Relaxed structures: Fm-3m Rb2O(100) on Fm-3m RbH(100)

4 cells of Rb2O(100) on 5 of RbH(100), with [01-1] along [01-3]; the film is strained by −0.6% and −0.6% in the plane and +0.3% along its normal. The learned potential PET-MAD placed the film on the substrate, for up to three pairs of terminations. DFT then relaxed up to 6 Å on each side of the interface, with the rest of the substrate held and the rest of the film rigid, and the same atoms of each slab alone.

The interface (35 H, 24 O and 83 Rb atoms), relaxed in r2SCAN+rVV10:
142
Lattice="4.2148 8.4297 0 -8.4297 4.2148 0 0 0 53.76" pbc="T T F"
Rb -4.216 4.213 6.73
Rb -0.001 4.213 6.73
Rb -4.216 8.428 6.73
Rb -0.001 8.428 6.73
Rb 4.214 8.428 6.73
H -2.113 2.103 6.803
H -6.328 6.318 6.803
H -2.113 6.318 6.803
H 2.102 6.318 6.803
H -2.113 10.533 6.803
H -0.002 0.002 9.695
Rb -2.098 2.116 9.71
H -4.217 4.217 9.695
H -0.002 4.217 9.695
Rb -6.313 6.33 9.71
Rb -2.098 6.331 9.71
Rb 2.117 6.331 9.71
H -4.217 8.431 9.695
H -0.002 8.431 9.695
Rb -2.098 10.545 9.71
Rb 0 0 12.69
H -2.107 2.107 12.69
Rb -4.215 4.215 12.69
Rb 0 4.215 12.69
H -6.322 6.322 12.69
H -2.107 6.322 12.69
H 2.107 6.322 12.69
Rb -4.215 8.43 12.69
Rb 0 8.43 12.69
H -2.107 10.537 12.69
H 0 0 15.67
Rb -2.107 2.107 15.67
H -4.215 4.215 15.67
H 0 4.215 15.67
Rb -6.322 6.322 15.67
Rb -2.107 6.322 15.67
Rb 2.107 6.322 15.67
H -4.215 8.43 15.67
H 0 8.43 15.67
Rb -2.107 10.537 15.67
Rb 0 0 18.65
H -2.107 2.107 18.65
Rb -4.215 4.215 18.65
Rb 0 4.215 18.65
H -6.322 6.322 18.65
H -2.107 6.322 18.65
H 2.107 6.322 18.65
Rb -4.215 8.43 18.65
Rb 0 8.43 18.65
H -2.107 10.537 18.65
H -4.171 4.208 21.65
Rb -6.337 6.296 21.629
Rb -2.053 6.373 21.631
Rb -2.053 2.043 21.684
H 0.02 4.228 21.667
Rb 2.101 6.404 21.688
H -4.217 8.454 21.659
H 0.004 8.478 21.652
Rb -2.086 10.543 21.706
H -4.171 12.614 21.654
Rb -4.125 4.183 24.487
H -6.241 6.336 24.542
Rb -4.228 8.49 24.515
H -2.014 2.193 24.648
Rb 0.037 4.244 24.561
H -2.126 6.34 24.554
H 2.108 6.285 24.658
H -2.059 10.55 24.912
Rb 0.131 8.562 25.172
Rb -4.223 12.561 25.166
Rb -6.122 5.848 27.293
Rb -2.161 6.866 27.308
Rb -1.93 2.132 27.528
Rb 2.109 6.361 27.54
O 0.096 8.699 28.016
Rb -2.031 10.556 27.952
O -4.122 12.46 28.022
O -2.322 4.739 28.701
O -5.83 7.979 28.669
Rb 0.124 4.24 30.088
Rb 2.219 8.47 30.149
Rb -4.098 6.359 30.291
Rb -3.471 3.022 30.405
Rb -7.279 5.212 30.368
Rb -0.918 7.478 30.357
Rb -4.729 9.697 30.404
O -0.993 2.081 31.858
O 1.244 6.419 31.853
O -5.183 4.363 32.02
O -3.002 8.36 32.017
Rb -3.035 3.201 33.62
Rb 0.126 4.255 33.62
Rb -7.25 5.308 33.62
Rb -4.089 6.362 33.62
Rb -0.928 7.416 33.62
Rb 2.233 8.469 33.62
Rb -5.143 9.523 33.62
Rb -1.981 10.577 33.62
O -1.981 5.308 35.301
O -6.196 7.416 35.301
O 0.126 9.523 35.301
O -4.089 11.631 35.301
Rb -3.035 3.201 36.982
Rb 0.126 4.255 36.982
Rb -7.25 5.308 36.982
Rb -4.089 6.362 36.982
Rb -0.928 7.416 36.982
Rb 2.233 8.469 36.982
Rb -5.143 9.523 36.982
Rb -1.981 10.577 36.982
O -0.928 2.147 38.663
O -5.143 4.255 38.663
O 1.18 6.362 38.663
O -3.035 8.469 38.663
Rb -3.035 3.201 40.344
Rb 0.126 4.255 40.344
Rb -7.25 5.308 40.344
Rb -4.089 6.362 40.344
Rb -0.928 7.416 40.344
Rb 2.233 8.469 40.344
Rb -5.143 9.523 40.344
Rb -1.981 10.577 40.344
O -1.986 5.311 41.995
O -6.201 7.418 41.995
O 0.121 9.525 41.995
O -4.093 11.633 41.995
Rb 0.122 4.258 43.533
Rb -4.093 6.365 43.533
Rb 2.23 8.473 43.533
Rb -1.985 10.58 43.533
Rb -3.041 3.203 43.984
Rb -7.255 5.31 43.984
Rb -0.933 7.417 43.984
Rb -5.148 9.525 43.984
O -0.932 2.152 45.369
O -5.147 4.26 45.369
O 1.175 6.367 45.369
O -3.04 8.475 45.369
Rb 0.124 4.272 46.847
Rb -4.091 6.379 46.847
Rb 2.231 8.486 46.847
Rb -1.984 10.594 46.847

The strained slab of Fm-3m Rb2O(100) alone (24 O and 48 Rb atoms), relaxed in r2SCAN+rVV10:
72
Lattice="4.2148 8.4297 0 -8.4297 4.2148 0 0 0 33.6" pbc="T T F"
Rb -3.1 2.954 6.976
Rb -7.023 5.634 6.976
Rb -1.037 7.191 6.975
Rb -4.947 9.864 6.975
O -2.049 5.132 8.388
O -6.029 7.699 8.387
O 0.058 9.347 8.387
O -3.925 11.915 8.389
Rb 0.177 4.312 9.787
Rb -4.043 6.413 9.802
Rb 2.28 8.523 9.795
Rb -1.932 10.631 9.795
Rb -2.999 3.233 10.261
Rb -7.196 5.386 10.261
Rb -0.892 7.445 10.26
Rb -5.082 9.6 10.26
O -0.882 2.198 11.769
O -5.096 4.306 11.769
O 1.228 6.412 11.767
O -2.987 8.519 11.769
Rb -2.986 3.248 13.449
Rb 0.175 4.302 13.449
Rb -7.201 5.356 13.449
Rb -4.04 6.41 13.449
Rb -0.879 7.463 13.449
Rb 2.282 8.517 13.449
Rb -5.094 9.571 13.449
Rb -1.933 10.625 13.449
O -1.933 5.356 15.13
O -6.147 7.463 15.13
O 0.175 9.571 15.13
O -4.04 11.678 15.13
Rb -2.986 3.248 16.811
Rb 0.175 4.302 16.811
Rb -7.201 5.356 16.811
Rb -4.04 6.41 16.811
Rb -0.879 7.463 16.811
Rb 2.282 8.517 16.811
Rb -5.094 9.571 16.811
Rb -1.933 10.625 16.811
O -0.879 2.195 18.492
O -5.094 4.302 18.492
O 1.229 6.41 18.492
O -2.986 8.517 18.492
Rb -2.986 3.248 20.173
Rb 0.175 4.302 20.173
Rb -7.201 5.356 20.173
Rb -4.04 6.41 20.173
Rb -0.879 7.463 20.173
Rb 2.282 8.517 20.173
Rb -5.094 9.571 20.173
Rb -1.933 10.625 20.173
O -1.937 5.358 21.824
O -6.152 7.466 21.824
O 0.17 9.573 21.824
O -4.045 11.681 21.824
Rb 0.171 4.306 23.362
Rb -4.044 6.413 23.362
Rb 2.279 8.52 23.362
Rb -1.936 10.628 23.362
Rb -2.992 3.25 23.812
Rb -7.207 5.358 23.812
Rb -0.884 7.465 23.812
Rb -5.099 9.573 23.812
O -0.883 2.2 25.198
O -5.098 4.307 25.198
O 1.224 6.415 25.198
O -2.991 8.522 25.198
Rb 0.173 4.319 26.675
Rb -4.042 6.427 26.675
Rb 2.28 8.534 26.675
Rb -1.935 10.642 26.675
